Relaxed structures: Pd(111) on LaOBr(001) (matlockite structure)

The metal film is strained to fit the substrate, and the learned potential PET-MAD placed it. DFT then relaxed the substrate's upper half and the film's two nearest planes, with the rest of the film rigid.

The substrate's slab alone (24 Br, 24 La and 24 O atoms), relaxed in r2SCAN+rVV10:
72
Lattice="-8.2869 0 0 -4.1434 -12.4303 0 0 0 33.1484" pbc="T T F"
Br -10.36 -8.289 5.5
Br -6.217 -8.289 5.5
Br -6.217 -4.145 5.5
Br -2.073 -4.145 5.5
Br -6.217 -0.002 5.5
Br -2.073 -0.002 5.5
La -8.289 -10.36 7.087
La -4.145 -10.36 7.087
La -8.289 -6.217 7.087
La -4.145 -6.217 7.087
La -8.289 -2.074 7.087
La -4.145 -2.074 7.087
O -10.361 -10.36 8.278
O -6.217 -10.36 8.278
O -8.289 -8.289 8.278
O -4.146 -8.289 8.278
O -6.217 -6.217 8.278
O -2.074 -6.217 8.278
O -8.289 -4.145 8.278
O -4.146 -4.145 8.278
O -6.217 -2.073 8.278
O -2.074 -2.073 8.278
O -4.146 -0.002 8.278
O -0.002 -0.002 8.278
La -10.36 -8.289 9.472
La -6.217 -8.289 9.472
La -6.217 -4.145 9.472
La -2.074 -4.145 9.472
La -6.217 -0.002 9.472
La -2.074 -0.002 9.472
Br -8.287 -10.359 10.97
Br -4.143 -10.359 10.97
Br -8.287 -6.215 10.97
Br -4.143 -6.215 10.97
Br -8.287 -2.072 10.97
Br -4.143 -2.072 10.97
Br -10.359 -8.287 13.006
Br -6.215 -8.287 13.006
Br -6.215 -4.143 13.006
Br -2.072 -4.143 13.006
Br -6.215 0 13.006
Br -2.072 0 13.006
La -8.289 -10.36 14.503
La -4.145 -10.36 14.503
La -8.289 -6.217 14.503
La -4.145 -6.217 14.503
La -8.289 -2.074 14.503
La -4.145 -2.074 14.503
O -10.361 -10.36 15.696
O -6.218 -10.36 15.696
O -8.289 -8.289 15.696
O -4.146 -8.289 15.696
O -6.218 -6.217 15.696
O -2.074 -6.217 15.696
O -8.289 -4.145 15.696
O -4.146 -4.145 15.696
O -6.218 -2.074 15.696
O -2.074 -2.074 15.696
O -4.146 -0.002 15.696
O -0.003 -0.002 15.696
La -10.361 -8.289 16.887
La -6.218 -8.289 16.887
La -6.218 -4.146 16.887
La -2.074 -4.146 16.887
La -6.218 -0.002 16.887
La -2.074 -0.002 16.887
Br -8.289 -10.361 18.474
Br -4.146 -10.361 18.474
Br -8.289 -6.217 18.474
Br -4.146 -6.217 18.474
Br -8.289 -2.074 18.474
Br -4.146 -2.074 18.474

The strained film alone (60 Pd atoms), relaxed in r2SCAN+rVV10:
60
Lattice="-8.2869 0 0 -4.1434 -12.4303 0 0 0 33.1484" pbc="T T F"
Pd -11.919 -11.536 20.792
Pd -9.156 -11.536 20.792
Pd -6.394 -11.536 20.792
Pd -10.537 -9.05 20.792
Pd -7.775 -9.05 20.792
Pd -5.013 -9.05 20.792
Pd -9.156 -6.563 20.792
Pd -6.394 -6.563 20.792
Pd -3.632 -6.563 20.792
Pd -7.775 -4.077 20.792
Pd -5.013 -4.077 20.792
Pd -2.251 -4.077 20.792
Pd -6.394 -1.591 20.792
Pd -3.632 -1.591 20.792
Pd -0.87 -1.591 20.792
Pd -10.54 -12.421 23.002
Pd -7.778 -12.421 23.002
Pd -5.016 -12.421 23.002
Pd -9.159 -9.935 23.002
Pd -6.397 -9.935 23.002
Pd -3.635 -9.935 23.002
Pd -10.54 -7.449 23.002
Pd -7.778 -7.449 23.002
Pd -5.016 -7.449 23.002
Pd -9.159 -4.963 23.002
Pd -6.397 -4.963 23.002
Pd -3.635 -4.963 23.002
Pd -7.778 -2.477 23.002
Pd -5.016 -2.477 23.002
Pd -2.254 -2.477 23.002
Pd -10.54 -10.812 25.178
Pd -7.777 -10.812 25.178
Pd -5.015 -10.812 25.178
Pd -9.159 -8.326 25.178
Pd -6.396 -8.326 25.178
Pd -3.634 -8.326 25.178
Pd -7.777 -5.84 25.178
Pd -5.015 -5.84 25.178
Pd -2.253 -5.84 25.178
Pd -9.159 -3.353 25.178
Pd -6.396 -3.353 25.178
Pd -3.634 -3.353 25.178
Pd -7.777 -0.868 25.178
Pd -5.015 -0.868 25.178
Pd -2.253 -0.868 25.178
Pd -11.921 -11.64 27.425
Pd -9.159 -11.64 27.425
Pd -6.396 -11.64 27.425
Pd -10.54 -9.154 27.425
Pd -7.777 -9.154 27.425
Pd -5.015 -9.154 27.425
Pd -9.159 -6.668 27.425
Pd -6.396 -6.668 27.425
Pd -3.634 -6.668 27.425
Pd -7.777 -4.182 27.425
Pd -5.015 -4.182 27.425
Pd -2.253 -4.182 27.425
Pd -6.396 -1.696 27.425
Pd -3.634 -1.696 27.425
Pd -0.872 -1.696 27.425
